Relaxed crystal structures

Cs2NiBi2 (Cmcm), relaxed in r2SCAN+rVV10:
{"group": "Cmcm", "cell": {"a": 7.696, "b": 14.709, "c": 6.717}, "sites": [["Cs", "4c", 0, 0.8047, 0.25], ["Cs", "4c", 0, 0.3819, 0.25], ["Ni", "4a", 0, 0, 0], ["Bi", "8g", 0.1921, 0.091, 0.25]]}

Cs2NiSb2 (Cmcm), relaxed in r2SCAN+rVV10:
{"group": "Cmcm", "cell": {"a": 7.644, "b": 14.524, "c": 6.574}, "sites": [["Cs", "4c", 0, 0.8002, 0.25], ["Cs", "4c", 0, 0.387, 0.25], ["Ni", "4a", 0, 0, 0], ["Sb", "8g", 0.1823, 0.0906, 0.25]]}

Cs2PbS3 (Cmcm), relaxed in r2SCAN+rVV10:
{"group": "Cmcm", "cell": {"a": 12.682, "b": 9.259, "c": 7.102}, "sites": [["Cs", "8g", 0.1557, 0.1642, 0.25], ["Pb", "4c", 0, 0.587, 0.25], ["S", "4c", 0, 0.8513, 0.25], ["S", "8e", 0.3607, 0, 0]]}

Cs2CeS3 (Cmc21), relaxed in r2SCAN+rVV10:
{"group": "Cmc2_1", "cell": {"a": 13.075, "b": 9.118, "c": 7.429}, "sites": [["Cs", "8b", 0.3403, 0.1573, 0.25], ["Ce", "4a", 0, 0.0896, 0.2716], ["S", "4a", 0, 0.3608, 0.3333], ["S", "8b", 0.1357, 0.0132, 0.0124]]}

Cs2NiTe4 (Cmcm), relaxed in r2SCAN+rVV10:
{"group": "Cmcm", "cell": {"a": 8.973, "b": 11.57, "c": 10.79}, "sites": [["Cs", "4c", 0, 0.8005, 0.25], ["Cs", "4c", 0, 0.3521, 0.25], ["Ni", "4a", 0, 0, 0], ["Te", "16h", 0.2148, 0.0792, 0.1161]]}

Cs2NiSb2 (Cmmm), relaxed in r2SCAN+rVV10:
{"group": "Cmmm", "cell": {"a": 7.912, "b": 10.882, "c": 4.188}, "sites": [["Cs", "4i", 0, 0.3055, 0], ["Ni", "2a", 0, 0, 0], ["Sb", "4h", 0.1794, 0, 0.5]]}

Cs2NiSb2 (Cmcm), relaxed in r2SCAN+rVV10:
{"group": "Cmcm", "cell": {"a": 7.79, "b": 14.384, "c": 12.884}, "sites": [["Cs", "4c", 0, 0.8876, 0.25], ["Cs", "4c", 0, 0.476, 0.25], ["Cs", "8f", 0, 0.292, 0.9829], ["Ni", "8f", 0, 0.0865, 0.1276], ["Sb", "8g", 0.1786, 0.1869, 0.25], ["Sb", "8e", 0.1862, 0, 0]]}
